Relaxed structures: P63mc CuI(10-10) on Pnma SrCaSi(001)

4 cells of CuI(10-10) on 3 of SrCaSi(001), with [1-21-3] along [100]; the film is strained by +3.2% and −1.9% in the plane and −0.4% along its normal. The learned potential PET-MAD placed the film on the substrate, for up to three pairs of terminations. DFT then relaxed up to 6 Å on each side of the interface, with the rest of the substrate held and the rest of the film rigid, and the same atoms of each slab alone.

The interface (30 Ca, 40 Cu, 40 I, 30 Si and 30 Sr atoms), relaxed in r2SCAN+rVV10:
170
Lattice="0 8.0662 0 -14.7329 0 0 0 0 53.76" pbc="T T F"
Sr -11.049 3.732 7.248
Sr -6.138 3.732 7.248
Sr -1.227 3.732 7.248
Si -13.506 1.974 8.062
Si -8.595 1.974 8.062
Si -3.684 1.974 8.062
Ca -13.512 7.08 8.075
Ca -8.601 7.08 8.075
Ca -3.69 7.08 8.075
Ca -11.05 1.132 9.525
Ca -6.139 1.132 9.525
Ca -1.228 1.132 9.525
Si -11.055 6.144 9.68
Si -6.144 6.144 9.68
Si -1.233 6.144 9.68
Sr -13.506 3.935 10.459
Sr -8.595 3.935 10.459
Sr -3.684 3.935 10.459
Sr -13.503 7.945 11.74
Sr -8.592 7.945 11.74
Sr -3.681 7.945 11.74
Si -11.05 2.153 12.413
Si -6.139 2.153 12.413
Si -1.228 2.153 12.413
Ca -11.05 5.225 12.705
Ca -6.139 5.225 12.705
Ca -1.228 5.225 12.705
Ca -13.505 2.841 14.053
Ca -8.594 2.841 14.053
Ca -3.683 2.841 14.053
Si -13.505 5.913 14.345
Si -8.594 5.913 14.345
Si -3.683 5.913 14.345
Sr -11.05 0.173 15.012
Sr -6.139 0.173 15.012
Sr -1.228 0.173 15.012
Sr -11.05 4.206 16.299
Sr -6.139 4.206 16.299
Sr -1.228 4.206 16.299
Si -13.505 1.88 16.966
Si -8.594 1.88 16.966
Si -3.683 1.88 16.966
Ca -13.505 6.874 17.257
Ca -8.594 6.874 17.257
Ca -3.683 6.874 17.257
Ca -11.05 1.192 18.606
Ca -6.139 1.192 18.606
Ca -1.228 1.192 18.606
Si -11.05 6.186 18.898
Si -6.139 6.186 18.898
Si -1.228 6.186 18.898
Sr -13.505 3.86 19.565
Sr -8.594 3.86 19.565
Sr -3.683 3.86 19.565
Sr -13.505 7.893 20.851
Sr -8.594 7.893 20.851
Sr -3.683 7.893 20.851
Si -11.05 2.153 21.518
Si -6.139 2.153 21.518
Si -1.228 2.153 21.518
Ca -11.05 5.225 21.81
Ca -6.139 5.225 21.81
Ca -1.228 5.225 21.81
Ca -13.505 2.841 23.159
Ca -8.594 2.841 23.159
Ca -3.683 2.841 23.159
Si -13.505 5.913 23.45
Si -8.594 5.913 23.45
Si -3.683 5.913 23.45
Sr -6.17 0.17 24.123
Sr -1.198 0.169 24.133
Sr -11.036 0.133 24.156
Sr -11.04 4.086 25.414
Sr -6.133 4.085 25.364
Sr -1.211 4.103 25.412
Ca -3.659 6.97 26.108
Si -13.501 1.936 26.184
Si -8.551 1.926 26.171
Si -3.662 1.919 26.152
Ca -13.547 6.949 26.311
Ca -8.545 6.958 26.349
Si -11.018 6.069 27.665
Si -5.999 6.123 27.683
Si -1.361 6.166 27.697
Ca -6.11 1.05 27.9
Ca -1.125 1.007 27.919
Ca -11.06 1.058 27.857
Sr -3.681 4.033 28.546
Sr -8.56 4.253 28.81
Cu -3.306 6.944 28.781
Sr -13.541 4.561 28.936
Cu -10.686 6.502 29.822
Cu -5.514 6.619 29.776
I -13.565 7.57 30.623
I -9.678 1.365 30.7
I -6.012 3.094 30.84
I -2.105 4.985 31.312
I -2.496 1.139 31.831
Cu -11.93 0.987 31.923
Cu -4.647 5.22 31.869
Cu -8.398 3.23 32.032
I -13.203 3.311 32.016
I -9.692 5.45 31.982
Cu -0.935 7.209 32.044
I -6.096 7.321 32.11
Cu -0.956 3.03 32.716
Cu -2.806 2.149 34.248
I -11.576 0.332 34.409
I -7.919 2.371 34.42
Cu -13.933 4.186 34.355
I -4.242 4.348 34.431
Cu -10.198 6.211 34.428
Cu -6.529 0.201 34.502
I -0.513 6.412 34.482
Cu -13.887 0.162 35.627
I -4.22 0.346 35.626
Cu -10.204 2.179 35.627
I -0.536 2.363 35.626
Cu -6.521 4.195 35.627
I -11.586 4.379 35.626
Cu -2.838 6.212 35.627
I -7.903 6.396 35.626
Cu -4.681 1.172 38.048
Cu -0.998 3.188 38.048
Cu -12.048 5.205 38.048
Cu -8.364 7.221 38.048
I -9.745 1.354 38.051
I -6.062 3.371 38.051
I -2.379 5.387 38.051
I -13.428 7.404 38.051
Cu -12.046 1.171 39.263
I -2.378 1.354 39.262
Cu -8.363 3.187 39.263
I -13.428 3.371 39.262
Cu -4.679 5.204 39.263
I -9.745 5.388 39.262
Cu -0.996 7.22 39.263
I -6.061 7.404 39.262
Cu -6.523 0.164 41.684
I -11.587 0.346 41.687
Cu -2.84 2.18 41.684
I -7.903 2.362 41.687
Cu -13.889 4.197 41.684
I -4.22 4.379 41.687
Cu -10.206 6.213 41.684
I -0.537 6.396 41.687
I -4.196 0.299 42.831
I -0.513 2.316 42.831
I -11.562 4.332 42.831
I -7.879 6.349 42.831
Cu -13.924 0.085 43.1
Cu -10.24 2.101 43.1
Cu -6.557 4.118 43.1
Cu -2.874 6.134 43.1
Cu -4.425 0.931 45.318
Cu -0.742 2.947 45.318
Cu -11.791 4.964 45.318
Cu -8.108 6.98 45.318
I -9.274 1.357 45.367
Cu -11.774 1.69 45.354
I -5.59 3.374 45.367
Cu -8.091 3.707 45.354
I -1.907 5.391 45.367
Cu -4.408 5.723 45.354
I -12.957 7.407 45.367
Cu -0.724 7.74 45.354
I -2.224 1.287 46.582
I -13.274 3.304 46.582
I -9.591 5.32 46.582
I -5.908 7.337 46.582

The strained slab of P63mc CuI(10-10) alone (40 Cu and 40 I atoms), relaxed in r2SCAN+rVV10:
80
Lattice="0 8.0662 0 -14.7329 0 0 0 0 30.24" pbc="T T F"
I -9.571 1.295 7.189
I -5.886 3.312 7.189
I -2.204 5.329 7.187
I -13.251 7.342 7.191
I -1.861 1.382 8.413
Cu -4.365 1.73 8.441
I -12.911 3.402 8.416
Cu -0.68 3.749 8.443
I -9.229 5.417 8.417
Cu -11.728 5.765 8.442
I -5.547 7.434 8.416
Cu -8.051 7.783 8.442
Cu -11.766 0.932 8.457
Cu -8.081 2.944 8.457
Cu -4.4 4.969 8.458
Cu -0.716 6.981 8.457
Cu -6.556 0.076 10.675
Cu -2.871 2.09 10.674
Cu -13.921 4.108 10.675
Cu -10.236 6.125 10.676
I -11.55 0.306 10.948
I -7.867 2.323 10.949
I -4.183 4.338 10.95
I -0.5 6.355 10.949
Cu -13.877 0.166 12.098
I -4.209 0.349 12.097
Cu -10.194 2.182 12.098
I -0.526 2.366 12.097
Cu -6.511 4.199 12.098
I -11.576 4.383 12.097
Cu -2.827 6.215 12.098
I -7.893 6.399 12.097
Cu -4.671 1.175 14.52
I -9.735 1.358 14.522
Cu -0.988 3.192 14.52
I -6.051 3.374 14.522
Cu -12.037 5.208 14.52
I -2.368 5.391 14.522
Cu -8.354 7.225 14.52
I -13.418 7.407 14.522
Cu -12.035 1.174 15.734
I -2.368 1.358 15.733
Cu -8.352 3.19 15.734
I -13.417 3.374 15.733
Cu -4.669 5.207 15.734
I -9.734 5.391 15.733
Cu -0.986 7.223 15.734
I -6.051 7.407 15.733
Cu -6.512 0.167 18.156
I -11.576 0.349 18.158
Cu -2.829 2.183 18.156
I -7.893 2.366 18.158
Cu -13.879 4.2 18.156
I -4.21 4.383 18.158
Cu -10.196 6.217 18.156
I -0.527 6.399 18.158
I -4.185 0.302 19.302
I -0.502 2.319 19.302
I -11.552 4.336 19.302
I -7.869 6.352 19.302
Cu -13.913 0.088 19.571
Cu -10.23 2.105 19.571
Cu -6.547 4.121 19.571
Cu -2.864 6.138 19.571
Cu -4.415 0.934 21.79
I -9.263 1.361 21.838
Cu -11.764 1.694 21.825
Cu -0.731 2.95 21.79
I -5.58 3.377 21.838
Cu -8.08 3.71 21.825
Cu -11.781 4.967 21.79
I -1.897 5.394 21.838
Cu -4.397 5.727 21.825
Cu -8.098 6.984 21.79
I -12.946 7.41 21.838
Cu -0.714 7.743 21.825
I -2.214 1.291 23.053
I -13.264 3.307 23.053
I -9.58 5.324 23.053
I -5.897 7.34 23.053
